Relaxed structures from a DFT study of these cases:
- (cyclopentadienyl)tris(dimethylamido)hafnium adsorbed on a full inhibitor layer of benzenethiol (bound by PhSH → C6H5* + S* + ½ H2; 1.9 per nm²) on bare Ru(0001)
- the reaction [S]* + HfCp(NMe2)3 → NMe2* + [S]Hf(C5H5)(NMe2)2* (HfCp(NMe2)3 = (cyclopentadienyl)tris(dimethylamido)hafnium) at a full inhibitor layer of benzenethiol (bound by PhSH → C6H5* + S* + ½ H2; 1.9 per nm²) on bare Ru(0001)
- the reaction HfCp(NMe2)3 → Hf(C5H5)(NMe2)2* + NMe2* (HfCp(NMe2)3 = (cyclopentadienyl)tris(dimethylamido)hafnium) at a full inhibitor layer of benzenethiol (bound by PhSH → C6H5* + S* + ½ H2; 1.9 per nm²) on bare Ru(0001)
- the reaction HfCp(NMe2)3 → C11H22HfN3* + H* (by C-H scission; HfCp(NMe2)3 = (cyclopentadienyl)tris(dimethylamido)hafnium) at a full inhibitor layer of benzenethiol (bound by PhSH → C6H5* + S* + ½ H2; 1.9 per nm²) on bare Ru(0001)
- (cyclopentadienyl)tris(dimethylamido)hafnium adsorbed on a full inhibitor layer of benzenethiol (bound by PhSH → C6H5* + S* + ½ H2; 1.9 per nm²), less one molecule per cell, on bare Ru(0001)
- the reaction HfCp(NMe2)3 → C11H22HfN3* + H* (by C-H scission; HfCp(NMe2)3 = (cyclopentadienyl)tris(dimethylamido)hafnium) at a full inhibitor layer of benzenethiol (bound by PhSH → C6H5* + S* + ½ H2; 1.9 per nm²), less one molecule per cell, on bare Ru(0001)

They can include metastable forms and reference structures, such as a clean host or a free molecule. Learned potentials proposed many of the starting structures, and made any amorphous part.

A slab (C29H38HfN3Ru100S3), relaxed in r2SCAN+rVV10 with the first 50 atoms held:
174
Lattice="13.485 0 0 -6.7425 11.6784 0 0 0 30" pbc="T T F"
Ru 0 1.557 6
Ru 2.697 1.557 6
Ru 5.394 1.557 6
Ru 8.091 1.557 6
Ru 10.788 1.557 6
Ru -1.349 3.893 6
Ru 1.348 3.893 6
Ru 4.045 3.893 6
Ru 6.742 3.893 6
Ru 9.439 3.893 6
Ru -2.697 6.229 6
Ru 0 6.229 6
Ru 2.697 6.229 6
Ru 5.394 6.229 6
Ru 8.091 6.229 6
Ru -4.046 8.564 6
Ru -1.349 8.564 6
Ru 1.348 8.564 6
Ru 4.045 8.564 6
Ru 6.742 8.564 6
Ru -5.394 10.9 6
Ru -2.697 10.9 6
Ru 0 10.9 6
Ru 2.697 10.9 6
Ru 5.394 10.9 6
Ru 1.348 0.779 8.126
Ru 4.045 0.779 8.126
Ru 6.742 0.779 8.126
Ru 9.439 0.779 8.126
Ru 12.136 0.779 8.126
Ru 0 3.114 8.126
Ru 2.697 3.114 8.126
Ru 5.394 3.114 8.126
Ru 8.091 3.114 8.126
Ru 10.788 3.114 8.126
Ru -1.349 5.45 8.126
Ru 1.348 5.45 8.126
Ru 4.045 5.45 8.126
Ru 6.742 5.45 8.126
Ru 9.439 5.45 8.126
Ru -2.697 7.786 8.126
Ru 0 7.786 8.126
Ru 2.697 7.786 8.126
Ru 5.394 7.786 8.126
Ru 8.091 7.786 8.126
Ru -4.046 10.121 8.126
Ru -1.349 10.121 8.126
Ru 1.348 10.121 8.126
Ru 4.045 10.121 8.126
Ru 6.742 10.121 8.126
Ru 2.689 1.538 10.247
Ru 0.006 1.558 10.248
Ru 8.089 1.564 10.244
Ru 10.794 1.552 10.218
Ru -1.348 3.901 10.246
Ru 1.337 3.904 10.236
Ru 4.06 3.899 10.245
Ru 6.734 3.896 10.238
Ru 9.425 3.894 10.241
Ru 0.007 6.224 10.246
Ru 8.081 6.226 10.248
Ru -4.043 8.545 10.219
Ru 1.346 8.544 10.248
Ru -1.341 8.564 10.23
Ru -5.384 10.905 10.243
Ru -2.702 10.894 10.241
Ru -0.001 10.904 10.224
Ru 2.7 10.902 10.244
Ru 5.398 10.9 10.248
Ru 5.384 1.565 10.255
Ru -2.706 6.215 10.254
Ru 2.683 6.234 10.254
Ru 5.395 6.218 10.265
Ru 4.035 8.552 10.252
Ru 6.747 8.573 10.26
Ru 2.691 3.088 12.245
Ru 4.028 0.783 12.305
Ru 6.741 0.773 12.305
Ru 9.449 0.798 12.309
Ru 12.127 0.789 12.299
Ru 0.018 3.108 12.272
Ru 5.398 3.105 12.331
Ru 8.066 3.128 12.33
Ru 10.784 3.1 12.285
Ru -1.331 5.399 12.343
Ru 3.964 5.444 12.339
Ru -2.721 7.836 12.335
Ru -0.012 7.751 12.346
Ru 5.424 7.787 12.299
Ru 8.072 7.803 12.274
Ru -4.036 10.133 12.301
Ru -1.332 10.122 12.298
Ru 1.334 10.138 12.283
Ru 4.035 10.131 12.333
Ru 6.773 10.131 12.29
Ru 1.305 0.768 12.372
Ru 1.42 5.42 12.387
Ru 9.422 5.437 12.363
Ru 6.76 5.453 12.355
Ru 2.737 7.853 12.37
S 10.816 1.599 14.043
C -2.996 6.055 13.99
C 3.774 8.626 14.047
S 0.002 10.92 14.039
C -4.302 11.164 14.037
H 3.04 2.966 14.098
S 6.688 3.88 14.142
N 2.721 5.175 14.108
H 7.052 10.579 14.238
H 5.247 6.988 14.264
C -1.804 5.338 14.433
C -3.063 7.448 14.417
C -5.681 11.401 14.372
C -0.57 7.507 14.515
C 5 8.039 14.523
C -0.595 6.065 14.561
C -1.856 8.169 14.563
H 2.419 10.247 14.586
C 2.786 3.862 14.733
H -3.997 7.899 14.738
C 3.406 9.829 14.73
H -2.271 11.632 14.69
C 3.415 0.173 14.826
H -1.866 4.305 14.758
H 0.282 5.54 14.912
H 2.318 7.09 14.918
H -1.899 9.19 14.921
H 0.267 8.023 14.977
H 1.85 3.62 15.248
C 2.63 6.102 15.24
H 7.99 6.323 15.303
C 0.707 0.641 15.398
H 8.674 0.874 15.42
H 3.619 3.818 15.449
C 5.8 8.639 15.495
H -0.344 0.805 15.612
H 3.602 6.192 15.74
H 6.744 8.181 15.762
C 4.183 10.37 15.765
C 3.044 1.002 15.876
H 7.065 1.372 15.885
H 1.919 5.721 15.987
C 1.693 1.251 16.148
C 5.385 9.796 16.141
C 8.075 1.16 16.291
C 7.954 5.997 16.334
H 3.812 11.245 16.286
H 3.823 1.477 16.462
H 9.985 5.155 16.63
Hf 7.198 3.672 16.666
H 10.642 1.79 16.767
H 5.854 6.448 16.941
H 5.989 10.23 16.929
H 7.956 0.293 16.957
H 1.414 1.921 16.955
N 8.622 2.319 16.975
C 9.005 5.366 17.031
C 6.819 6.033 17.189
C 9.923 2.085 17.542
H 4.392 4.666 17.468
N 5.574 2.929 17.688
H 3.485 3.208 17.867
H 10.3 2.986 18.024
C 4.429 3.743 18.048
H 6.451 1.106 18.289
H 9.888 1.282 18.293
C 8.52 5.001 18.312
H 4.688 1.151 18.424
C 7.175 5.427 18.414
C 5.606 1.747 18.532
H 4.443 4.012 19.117
H 9.072 4.487 19.083
H 6.53 5.289 19.268
H 5.684 2.023 19.595

A slab (C29H38HfN3Ru100S3), relaxed in r2SCAN+rVV10 with the first 50 atoms held:
174
Lattice="13.485 0 0 -6.7425 11.6784 0 0 0 30" pbc="T T F"
Ru 0 1.557 6
Ru 2.697 1.557 6
Ru 5.394 1.557 6
Ru 8.091 1.557 6
Ru 10.788 1.557 6
Ru -1.349 3.893 6
Ru 1.348 3.893 6
Ru 4.045 3.893 6
Ru 6.742 3.893 6
Ru 9.439 3.893 6
Ru -2.697 6.229 6
Ru 0 6.229 6
Ru 2.697 6.229 6
Ru 5.394 6.229 6
Ru 8.091 6.229 6
Ru -4.046 8.564 6
Ru -1.349 8.564 6
Ru 1.348 8.564 6
Ru 4.045 8.564 6
Ru 6.742 8.564 6
Ru -5.394 10.9 6
Ru -2.697 10.9 6
Ru 0 10.9 6
Ru 2.697 10.9 6
Ru 5.394 10.9 6
Ru 1.348 0.779 8.126
Ru 4.045 0.779 8.126
Ru 6.742 0.779 8.126
Ru 9.439 0.779 8.126
Ru 12.136 0.779 8.126
Ru 0 3.114 8.126
Ru 2.697 3.114 8.126
Ru 5.394 3.114 8.126
Ru 8.091 3.114 8.126
Ru 10.788 3.114 8.126
Ru -1.349 5.45 8.126
Ru 1.348 5.45 8.126
Ru 4.045 5.45 8.126
Ru 6.742 5.45 8.126
Ru 9.439 5.45 8.126
Ru -2.697 7.786 8.126
Ru 0 7.786 8.126
Ru 2.697 7.786 8.126
Ru 5.394 7.786 8.126
Ru 8.091 7.786 8.126
Ru -4.046 10.121 8.126
Ru -1.349 10.121 8.126
Ru 1.348 10.121 8.126
Ru 4.045 10.121 8.126
Ru 6.742 10.121 8.126
Ru 2.69 1.538 10.246
Ru 0.006 1.557 10.248
Ru 8.089 1.564 10.244
Ru 10.794 1.552 10.218
Ru -1.349 3.901 10.246
Ru 1.338 3.904 10.236
Ru 4.06 3.898 10.246
Ru 6.734 3.897 10.238
Ru 9.425 3.894 10.241
Ru 0.007 6.225 10.247
Ru 8.081 6.225 10.248
Ru -4.044 8.546 10.218
Ru 1.346 8.543 10.247
Ru -1.34 8.564 10.228
Ru -5.384 10.904 10.241
Ru -2.702 10.895 10.241
Ru -0.001 10.904 10.223
Ru 2.699 10.903 10.244
Ru 5.398 10.9 10.247
Ru 5.384 1.564 10.255
Ru -2.706 6.215 10.254
Ru 2.683 6.235 10.254
Ru 5.395 6.218 10.265
Ru 4.035 8.552 10.251
Ru 6.746 8.573 10.26
Ru 2.691 3.088 12.244
Ru 4.028 0.784 12.304
Ru 6.742 0.773 12.305
Ru 9.447 0.798 12.308
Ru 12.125 0.789 12.299
Ru 0.017 3.108 12.272
Ru 5.398 3.105 12.332
Ru 8.066 3.128 12.329
Ru 10.783 3.099 12.285
Ru -1.33 5.398 12.344
Ru 3.964 5.441 12.34
Ru -2.721 7.837 12.331
Ru -0.012 7.752 12.345
Ru 5.425 7.788 12.298
Ru 8.073 7.803 12.274
Ru -4.032 10.133 12.301
Ru -1.333 10.122 12.297
Ru 1.334 10.138 12.284
Ru 4.035 10.13 12.331
Ru 6.775 10.133 12.293
Ru 1.304 0.767 12.37
Ru 1.419 5.418 12.389
Ru 9.422 5.436 12.365
Ru 6.76 5.454 12.356
Ru 2.738 7.854 12.371
S 10.812 1.597 14.042
C -2.992 6.051 13.989
C 3.77 8.632 14.048
S -0.002 10.92 14.038
C -4.301 11.16 14.038
H 2.964 2.943 14.107
S 6.688 3.88 14.141
N 2.721 5.168 14.109
H 7.055 10.559 14.224
H 5.249 6.998 14.263
C -1.804 5.33 14.435
C -3.052 7.446 14.414
C -5.685 11.394 14.356
C -0.562 7.494 14.519
C 5 8.049 14.521
C -0.593 6.051 14.568
C -1.842 8.161 14.568
H 2.41 10.247 14.59
C 2.789 3.858 14.74
H -3.985 7.9 14.737
C 3.397 9.83 14.736
H -2.278 11.631 14.712
C 3.406 0.166 14.839
H -1.871 4.295 14.754
H 0.283 5.522 14.918
H 2.334 7.088 14.912
H -1.882 9.181 14.925
H 0.282 8.008 14.969
C 2.642 6.1 15.238
H 1.874 3.647 15.305
H 7.987 6.33 15.3
C 0.689 0.629 15.382
H 8.668 0.876 15.425
H 3.656 3.799 15.412
C 5.798 8.649 15.495
H -0.364 0.79 15.586
H 3.618 6.188 15.732
H 6.743 8.195 15.759
C 4.171 10.371 15.774
C 3.021 0.99 15.888
H 7.058 1.374 15.888
H 1.934 5.726 15.99
C 1.667 1.238 16.144
C 5.376 9.801 16.147
C 8.067 1.163 16.295
C 7.95 6.005 16.331
H 3.795 11.241 16.299
H 3.791 1.464 16.486
H 9.98 5.162 16.63
Hf 7.192 3.679 16.666
H 10.634 1.792 16.773
H 1.378 1.906 16.949
H 5.849 6.456 16.938
H 5.978 10.234 16.937
H 7.949 0.298 16.963
N 8.613 2.324 16.978
C 9 5.374 17.03
C 6.814 6.041 17.186
C 9.915 2.09 17.546
H 4.383 4.672 17.451
N 5.567 2.939 17.686
H 3.477 3.217 17.86
H 10.292 2.992 18.026
C 4.42 3.754 18.039
H 6.445 1.12 18.297
H 9.878 1.289 18.299
C 8.514 5.01 18.311
H 4.682 1.163 18.43
C 7.169 5.436 18.412
C 5.598 1.761 18.536
H 4.432 4.031 19.106
H 9.065 4.496 19.083
H 6.523 5.299 19.265
H 5.675 2.042 19.598

A slab (C29H38HfN3Ru100S3), relaxed in r2SCAN+rVV10 with the first 50 atoms held:
174
Lattice="13.485 0 0 -6.7425 11.6784 0 0 0 30" pbc="T T F"
Ru 0 1.557 6
Ru 2.697 1.557 6
Ru 5.394 1.557 6
Ru 8.091 1.557 6
Ru 10.788 1.557 6
Ru -1.349 3.893 6
Ru 1.348 3.893 6
Ru 4.045 3.893 6
Ru 6.742 3.893 6
Ru 9.439 3.893 6
Ru -2.697 6.229 6
Ru 0 6.229 6
Ru 2.697 6.229 6
Ru 5.394 6.229 6
Ru 8.091 6.229 6
Ru -4.046 8.564 6
Ru -1.349 8.564 6
Ru 1.348 8.564 6
Ru 4.045 8.564 6
Ru 6.742 8.564 6
Ru -5.394 10.9 6
Ru -2.697 10.9 6
Ru 0 10.9 6
Ru 2.697 10.9 6
Ru 5.394 10.9 6
Ru 1.348 0.779 8.126
Ru 4.045 0.779 8.126
Ru 6.742 0.779 8.126
Ru 9.439 0.779 8.126
Ru 12.136 0.779 8.126
Ru 0 3.114 8.126
Ru 2.697 3.114 8.126
Ru 5.394 3.114 8.126
Ru 8.091 3.114 8.126
Ru 10.788 3.114 8.126
Ru -1.349 5.45 8.126
Ru 1.348 5.45 8.126
Ru 4.045 5.45 8.126
Ru 6.742 5.45 8.126
Ru 9.439 5.45 8.126
Ru -2.697 7.786 8.126
Ru 0 7.786 8.126
Ru 2.697 7.786 8.126
Ru 5.394 7.786 8.126
Ru 8.091 7.786 8.126
Ru -4.046 10.121 8.126
Ru -1.349 10.121 8.126
Ru 1.348 10.121 8.126
Ru 4.045 10.121 8.126
Ru 6.742 10.121 8.126
Ru 10.791 1.549 10.219
Ru -0.005 1.57 10.226
Ru 2.696 1.559 10.217
Ru 5.401 1.564 10.249
Ru 8.097 1.557 10.249
Ru 6.74 3.897 10.244
Ru 9.43 3.89 10.231
Ru 2.702 6.24 10.24
Ru 8.082 6.231 10.247
Ru -4.034 8.562 10.236
Ru -1.343 8.571 10.241
Ru 4.035 8.568 10.235
Ru 0.001 10.899 10.236
Ru 2.703 10.893 10.24
Ru 5.39 10.893 10.234
Ru -1.35 3.913 10.255
Ru 1.357 3.892 10.252
Ru 4.051 3.883 10.259
Ru -2.703 6.229 10.262
Ru -0.008 6.232 10.256
Ru 5.398 6.212 10.26
Ru 1.362 8.56 10.255
Ru 6.754 8.566 10.262
Ru -5.378 10.896 10.267
Ru -2.706 10.891 10.261
Ru 6.77 0.749 12.319
Ru 1.281 0.798 12.315
Ru 4.065 0.786 12.325
Ru 9.472 0.788 12.324
Ru 12.131 0.78 12.277
Ru -0.003 3.135 12.277
Ru 2.692 3.101 12.328
Ru 5.425 3.128 12.333
Ru 8.081 3.124 12.326
Ru 10.786 3.106 12.287
Ru 1.325 5.446 12.269
Ru 9.439 5.435 12.328
Ru 3.981 5.493 12.323
Ru 6.764 5.468 12.348
Ru 0.01 7.766 12.29
Ru 5.429 7.772 12.26
Ru 8.086 7.823 12.285
Ru -1.311 10.115 12.322
Ru 1.389 10.103 12.314
Ru 6.734 10.117 12.286
Ru -1.356 5.455 12.356
Ru 2.75 7.745 12.362
Ru -2.696 7.838 12.352
Ru 4.078 10.096 12.376
Ru -4.071 10.156 12.401
S 10.884 1.602 14.035
C -3.081 6.056 14.013
C -4.168 11.476 14.031
S 6.744 3.903 14.136
N 3.412 6.587 14.058
S 0.07 10.864 14.059
H 6.59 9.554 14.293
C 1.329 0.474 14.395
C 3.782 0.513 14.433
C 1.306 1.902 14.448
H 1.481 5.705 14.355
C -3.353 7.425 14.402
H 5.37 7.389 14.373
C 4.453 10.06 14.431
C 2.529 2.663 14.486
H -4.385 7.783 14.479
C 3.75 1.925 14.57
C -1.911 5.45 14.605
H 0.376 2.392 14.745
H -1.866 4.372 14.72
H -6.281 11.607 14.738
H -2.106 11.649 14.817
H 4.631 2.429 14.941
H 2.501 3.661 14.9
C 2.299 6.203 14.912
C 4.509 6.982 14.931
C -2.314 8.225 14.922
C 5.742 9.859 14.944
H -2.511 9.269 15.138
H 2.439 10.486 15.073
H 8.516 1.412 15.196
C -0.977 6.255 15.298
H 1.859 7.087 15.39
C -1.108 7.631 15.352
C 3.458 10.311 15.395
H 4.911 6.108 15.458
H 2.618 5.504 15.696
H 4.196 7.746 15.65
H 8.399 5.697 15.766
H -0.14 5.771 15.788
H -0.343 8.252 15.803
H 7.44 7.155 15.938
H 9.869 3.557 16.059
C 8.493 1.813 16.198
C 6.049 9.914 16.3
C 7.897 6.332 16.509
H 7.073 9.759 16.627
C 9.202 2.951 16.657
Hf 6.864 3.652 16.701
C 3.743 10.357 16.756
H 3.165 3.545 16.93
H 4.346 4.868 16.906
H 7.058 0.472 17.199
N 6.889 5.592 17.248
H 8.671 6.753 17.167
C 5.039 10.162 17.222
C 7.716 1.325 17.261
C 4.039 3.967 17.441
N 5.122 2.993 17.509
H 2.94 10.566 17.456
H 3.832 1.332 17.595
H 5.733 7.246 17.85
C 8.861 3.162 18.017
C 4.629 1.809 18.182
H 5.416 1.077 18.339
C 6.275 6.392 18.281
H 5.26 10.207 18.283
C 7.926 2.162 18.387
H 3.717 4.269 18.448
H 9.233 3.952 18.653
H 5.572 5.796 18.864
H 7.029 6.8 18.97
H 4.2 2.068 19.16
H 7.458 2.063 19.355

A slab (C20H21NRu100S2), relaxed in r2SCAN+rVV10 with the first 50 atoms held:
144
Lattice="13.485 0 0 -6.7425 11.6784 0 0 0 30" pbc="T T F"
Ru 0 1.557 6
Ru 2.697 1.557 6
Ru 5.394 1.557 6
Ru 8.091 1.557 6
Ru 10.788 1.557 6
Ru -1.349 3.893 6
Ru 1.348 3.893 6
Ru 4.045 3.893 6
Ru 6.742 3.893 6
Ru 9.439 3.893 6
Ru -2.697 6.229 6
Ru 0 6.229 6
Ru 2.697 6.229 6
Ru 5.394 6.229 6
Ru 8.091 6.229 6
Ru -4.046 8.564 6
Ru -1.349 8.564 6
Ru 1.348 8.564 6
Ru 4.045 8.564 6
Ru 6.742 8.564 6
Ru -5.394 10.9 6
Ru -2.697 10.9 6
Ru 0 10.9 6
Ru 2.697 10.9 6
Ru 5.394 10.9 6
Ru 1.348 0.779 8.126
Ru 4.045 0.779 8.126
Ru 6.742 0.779 8.126
Ru 9.439 0.779 8.126
Ru 12.136 0.779 8.126
Ru 0 3.114 8.126
Ru 2.697 3.114 8.126
Ru 5.394 3.114 8.126
Ru 8.091 3.114 8.126
Ru 10.788 3.114 8.126
Ru -1.349 5.45 8.126
Ru 1.348 5.45 8.126
Ru 4.045 5.45 8.126
Ru 6.742 5.45 8.126
Ru 9.439 5.45 8.126
Ru -2.697 7.786 8.126
Ru 0 7.786 8.126
Ru 2.697 7.786 8.126
Ru 5.394 7.786 8.126
Ru 8.091 7.786 8.126
Ru -4.046 10.121 8.126
Ru -1.349 10.121 8.126
Ru 1.348 10.121 8.126
Ru 4.045 10.121 8.126
Ru 6.742 10.121 8.126
Ru 10.787 1.55 10.23
Ru -0.01 1.568 10.235
Ru 2.697 1.561 10.215
Ru 5.402 1.568 10.242
Ru 8.093 1.558 10.245
Ru 1.355 3.891 10.245
Ru 9.429 3.9 10.24
Ru -2.705 6.223 10.246
Ru 0 6.234 10.238
Ru 8.084 6.233 10.243
Ru -4.044 8.56 10.239
Ru -1.34 8.564 10.242
Ru 4.032 8.568 10.239
Ru -0.001 10.899 10.233
Ru 2.702 10.893 10.235
Ru 5.385 10.898 10.24
Ru -1.357 3.91 10.259
Ru 4.055 3.881 10.253
Ru 6.736 3.898 10.261
Ru 2.703 6.235 10.25
Ru 5.395 6.211 10.252
Ru 1.357 8.554 10.263
Ru 6.749 8.569 10.259
Ru -5.378 10.9 10.273
Ru -2.703 10.889 10.258
Ru 1.294 0.8 12.302
Ru 4.079 0.797 12.335
Ru 6.773 0.797 12.323
Ru 9.451 0.778 12.323
Ru 12.12 0.788 12.305
Ru 0 3.129 12.275
Ru 2.7 3.113 12.331
Ru 5.442 3.131 12.304
Ru 8.058 3.133 12.294
Ru 10.777 3.108 12.294
Ru 1.33 5.441 12.267
Ru 6.77 5.433 12.298
Ru 4.028 5.477 12.331
Ru 5.424 7.765 12.257
Ru 8.078 7.82 12.278
Ru -1.298 10.123 12.324
Ru 1.396 10.104 12.307
Ru 6.733 10.123 12.29
Ru -1.327 5.404 12.39
Ru 9.344 5.426 12.37
Ru -0.035 7.743 12.353
Ru 2.768 7.732 12.377
Ru -2.727 7.858 12.366
Ru 4.079 10.097 12.376
Ru -4.08 10.161 12.406
C -3.155 6.107 13.989
S 0.119 10.925 14.037
C -4.127 11.498 14.03
S 10.79 1.609 14.051
N 3.56 6.581 14.073
H 5.544 7.398 14.32
H 6.66 9.647 14.254
C 3.858 0.477 14.426
C 1.404 0.556 14.393
C -3.216 7.492 14.423
C 4.493 10.06 14.417
C 3.91 1.895 14.513
C 1.459 1.981 14.481
C 2.709 2.687 14.491
C -1.996 5.361 14.451
H 1.772 5.545 14.459
C -0.715 7.498 14.515
C -0.781 6.055 14.618
C -1.99 8.194 14.551
H 0.516 0.051 14.748
H -4.151 7.949 14.737
H 4.833 2.365 14.849
H 0.558 2.511 14.795
H -2.111 4.345 14.81
H -2.06 11.574 14.815
H 2.744 3.667 14.943
C 4.698 6.98 14.899
H -2.005 9.218 14.905
C 5.796 9.917 14.907
C 2.531 6.13 14.995
H 0.126 8.005 14.983
H 0.048 5.52 15.056
H 2.468 10.379 15.087
H 5.109 6.099 15.408
C 3.497 10.245 15.393
H 2.043 6.977 15.491
H 4.412 7.738 15.635
H 2.958 5.482 15.773
C 6.121 9.964 16.259
H 7.153 9.847 16.571
C 3.799 10.281 16.751
C 5.11 10.145 17.196
H 2.997 10.429 17.467
H 5.342 10.176 18.254

A slab (C23H33HfN3Ru100S2), relaxed in r2SCAN+rVV10 with the first 50 atoms held:
162
Lattice="13.485 0 0 -6.7425 11.6784 0 0 0 27.5" pbc="T T F"
Ru 0 1.557 6
Ru 2.697 1.557 6
Ru 5.394 1.557 6
Ru 8.091 1.557 6
Ru 10.788 1.557 6
Ru -1.349 3.893 6
Ru 1.348 3.893 6
Ru 4.045 3.893 6
Ru 6.742 3.893 6
Ru 9.439 3.893 6
Ru -2.697 6.229 6
Ru 0 6.229 6
Ru 2.697 6.229 6
Ru 5.394 6.229 6
Ru 8.091 6.229 6
Ru -4.046 8.564 6
Ru -1.349 8.564 6
Ru 1.348 8.564 6
Ru 4.045 8.564 6
Ru 6.742 8.564 6
Ru -5.394 10.9 6
Ru -2.697 10.9 6
Ru 0 10.9 6
Ru 2.697 10.9 6
Ru 5.394 10.9 6
Ru 1.348 0.779 8.126
Ru 4.045 0.779 8.126
Ru 6.742 0.779 8.126
Ru 9.439 0.779 8.126
Ru 12.136 0.779 8.126
Ru 0 3.114 8.126
Ru 2.697 3.114 8.126
Ru 5.394 3.114 8.126
Ru 8.091 3.114 8.126
Ru 10.788 3.114 8.126
Ru -1.349 5.45 8.126
Ru 1.348 5.45 8.126
Ru 4.045 5.45 8.126
Ru 6.742 5.45 8.126
Ru 9.439 5.45 8.126
Ru -2.697 7.786 8.126
Ru 0 7.786 8.126
Ru 2.697 7.786 8.126
Ru 5.394 7.786 8.126
Ru 8.091 7.786 8.126
Ru -4.046 10.121 8.126
Ru -1.349 10.121 8.126
Ru 1.348 10.121 8.126
Ru 4.045 10.121 8.126
Ru 6.742 10.121 8.126
Ru 10.783 1.546 10.221
Ru -0.007 1.566 10.24
Ru 2.693 1.559 10.228
Ru 5.396 1.573 10.242
Ru 6.741 3.898 10.247
Ru 9.433 3.892 10.246
Ru -2.705 6.224 10.246
Ru 0.01 6.229 10.224
Ru 2.691 6.225 10.241
Ru 8.083 6.23 10.241
Ru -4.046 8.558 10.237
Ru -1.347 8.573 10.233
Ru 1.343 8.568 10.244
Ru 4.052 8.564 10.238
Ru 5.392 10.896 10.233
Ru 8.094 1.559 10.256
Ru -1.353 3.902 10.257
Ru 1.354 3.887 10.254
Ru 4.047 3.882 10.267
Ru 5.399 6.227 10.251
Ru 6.732 8.565 10.252
Ru -5.385 10.896 10.265
Ru -2.707 10.894 10.257
Ru -0.003 10.899 10.255
Ru 2.695 10.9 10.254
Ru 6.767 0.736 12.287
Ru 1.277 0.791 12.345
Ru 4.085 0.778 12.318
Ru 12.109 0.773 12.296
Ru 0.003 3.114 12.276
Ru 5.416 3.128 12.342
Ru 8.093 3.13 12.333
Ru 10.782 3.088 12.308
Ru -1.322 5.414 12.331
Ru 1.369 5.427 12.282
Ru 4.017 5.445 12.276
Ru 6.781 5.483 12.342
Ru -0.016 7.776 12.335
Ru 2.686 7.766 12.277
Ru 8.067 7.818 12.278
Ru -2.735 7.858 12.35
Ru -1.309 10.131 12.286
Ru 6.735 10.109 12.268
Ru 1.313 10.171 12.288
Ru 9.405 0.776 12.355
Ru 2.693 3.107 12.365
Ru 9.447 5.446 12.375
Ru 5.391 7.764 12.408
Ru -4.078 10.14 12.381
Ru 4.043 10.095 12.391
C -2.936 6.085 13.995
C -4.102 11.397 14.03
S 10.793 1.556 14.071
S 6.767 3.939 14.071
C 1.378 0.346 14.412
C 3.843 0.453 14.425
C -1.703 5.419 14.42
C 4.439 7.355 14.417
C -3.065 7.477 14.411
C 3.059 7.899 14.382
C 3.193 9.382 14.379
C 1.316 1.772 14.5
C 2.529 2.564 14.539
C -0.522 6.211 14.533
C -0.565 7.65 14.484
C -1.881 8.268 14.49
C 5.379 8.46 14.523
C 4.61 9.727 14.506
C 3.774 1.863 14.604
H 4.671 6.35 14.749
H 2.387 10.043 14.685
H -6.21 11.422 14.733
H 0.383 2.236 14.819
H -1.724 4.401 14.791
H -4.017 7.874 14.753
H -1.963 9.296 14.838
H -2.02 11.602 14.78
H 0.397 5.731 14.871
H 2.223 7.397 14.867
H 6.377 8.366 14.933
H 4.974 10.663 14.91
H 4.648 2.394 14.963
H 2.478 3.551 14.989
H 0.24 8.203 14.961
H 2.816 5.744 16.283
H 0.583 10.236 16.448
H 4.324 4.836 16.5
H 6.807 9.514 16.639
Hf 3.856 8.544 16.671
H 2.177 10.955 16.738
C 3.615 5.517 16.998
C 1.435 10.262 17.148
H 6.542 11.187 17.157
H 0.142 7.932 17.427
N 2.003 8.944 17.373
C 6.409 10.134 17.446
N 4.263 6.727 17.469
N 5.02 9.827 17.726
H 3.157 4.961 17.828
H 6.082 5.765 17.961
C 1.058 8.06 18.024
H 1.073 10.701 18.088
H 1.503 7.077 18.184
H 7.038 9.959 18.33
C 5.317 6.412 18.415
H 11.356 0.043 18.585
H 5.799 7.325 18.765
C 4.539 10.65 18.824
H 0.753 8.456 19.003
H 3.5 10.419 19.055
H 4.916 5.88 19.289
H 5.136 10.477 19.731
